Relaxed point defects in NiCu (P4/mmm)

Each is one defect in a periodic cell, named by the atoms that it adds and removes. Nearby atoms may have rearranged, and its site needn't be the most stable one. Unless it was free, the lattice is the bulk crystal's, which may come from another functional.

One Ni vacancy (Cu32Ni31, net moment 13.8 μB), relaxed in r2SCAN:
63
Lattice="-9.9369 0 0 0 -9.9369 0 4.9684 4.9684 7.061" pbc="T T T"
Ni -7.456 -7.456 0
Ni -2.481 -7.456 0
Ni -4.968 -7.446 0
Ni 0 -7.433 0
Ni -7.446 -4.968 0
Ni -4.968 -4.968 0
Ni -2.491 -4.968 0
Ni 0 -4.968 0
Ni -7.456 -2.481 0
Ni -4.968 -2.491 0
Ni -2.481 -2.481 0
Ni 0 -2.504 0
Ni -7.433 0 0
Ni -4.968 0 0
Ni -2.504 0 0
Cu -8.706 -8.706 1.729
Cu -1.231 -8.706 1.729
Cu -8.706 -1.231 1.729
Cu -1.231 -1.231 1.729
Cu -6.211 -8.69 1.771
Cu -3.725 -8.69 1.771
Cu -8.69 -6.211 1.771
Cu -6.208 -6.208 1.771
Cu -3.729 -6.208 1.771
Cu -1.247 -6.211 1.771
Cu -8.69 -3.725 1.771
Cu -6.208 -3.729 1.771
Cu -3.729 -3.729 1.771
Cu -1.247 -3.725 1.771
Cu -6.211 -1.247 1.771
Cu -3.725 -1.247 1.771
Ni -4.968 -7.442 3.545
Ni -7.442 -4.968 3.545
Ni -2.495 -4.968 3.545
Ni 0 -4.968 3.531
Ni -4.968 -2.495 3.545
Ni -2.484 -2.484 3.531
Ni 0 -2.473 3.516
Ni 2.484 -2.484 3.531
Ni -4.968 0 3.531
Ni -2.473 0 3.516
Ni 0 0 3.502
Ni 2.473 0 3.516
Ni -2.484 2.484 3.531
Ni 0 2.473 3.516
Ni 2.484 2.484 3.531
Ni -4.968 -4.968 3.559
Cu -3.737 -3.737 5.332
Cu -1.243 -3.721 5.29
Cu 1.243 -3.721 5.29
Cu 3.737 -3.737 5.332
Cu -3.721 -1.243 5.29
Cu -1.239 -1.239 5.29
Cu 1.239 -1.239 5.29
Cu 3.721 -1.243 5.29
Cu -3.721 1.243 5.29
Cu -1.239 1.239 5.29
Cu 1.239 1.239 5.29
Cu 3.721 1.243 5.29
Cu -3.737 3.737 5.332
Cu -1.243 3.721 5.29
Cu 1.243 3.721 5.29
Cu 3.737 3.737 5.332

One Cu vacancy (Cu31Ni32, net moment 15 μB), relaxed in r2SCAN:
63
Lattice="-9.9369 0 0 0 -9.9369 0 4.9684 4.9684 7.061" pbc="T T T"
Ni -9.917 -9.917 0.008
Ni -7.473 -9.917 0.008
Ni -9.917 -7.473 0.008
Ni -7.473 -7.473 0.008
Ni -4.977 -7.456 0.007
Ni -2.476 -7.456 0.007
Ni -7.456 -4.977 0.007
Ni -4.971 -4.971 0.007
Ni -2.482 -4.971 0.007
Ni 0.004 -4.977 0.007
Ni -7.456 -2.476 0.007
Ni -4.971 -2.482 0.007
Ni -2.482 -2.482 0.007
Ni 0.004 -2.476 0.007
Ni -4.977 0.004 0.007
Ni -2.476 0.004 0.007
Cu 1.242 -6.265 1.765
Cu -6.222 -6.222 1.765
Cu -3.726 -6.213 1.765
Cu -1.231 -6.222 1.765
Cu -6.213 -3.726 1.765
Cu -3.726 -3.726 1.765
Cu -1.24 -3.726 1.765
Cu 1.242 -3.726 1.765
Cu -6.222 -1.231 1.765
Cu -3.726 -1.24 1.765
Cu -1.231 -1.231 1.765
Cu 1.242 -1.188 1.765
Cu -6.265 1.242 1.765
Cu -3.726 1.242 1.765
Cu -1.188 1.242 1.765
Ni -4.977 -7.456 3.523
Ni -2.476 -7.456 3.523
Ni -7.456 -4.977 3.523
Ni -4.971 -4.971 3.524
Ni -2.482 -4.971 3.524
Ni 0.004 -4.977 3.523
Ni -7.456 -2.476 3.523
Ni -4.971 -2.482 3.524
Ni -2.482 -2.482 3.524
Ni 0.004 -2.476 3.523
Ni -4.977 0.004 3.523
Ni -2.476 0.004 3.523
Ni 0.02 0.02 3.522
Ni 2.464 0.02 3.522
Ni 0.02 2.464 3.522
Ni 2.464 2.464 3.522
Cu -3.726 -6.21 5.292
Cu -6.21 -3.726 5.292
Cu -3.726 -3.726 5.285
Cu -1.243 -3.726 5.292
Cu 1.242 -3.726 5.296
Cu -3.726 -1.243 5.292
Cu -1.242 -1.242 5.296
Cu 1.242 -1.241 5.3
Cu 3.726 -1.242 5.296
Cu -3.726 1.242 5.296
Cu -1.241 1.242 5.3
Cu 1.242 1.242 5.306
Cu 3.726 1.242 5.3
Cu -1.242 3.726 5.296
Cu 1.242 3.726 5.3
Cu 3.726 3.726 5.296
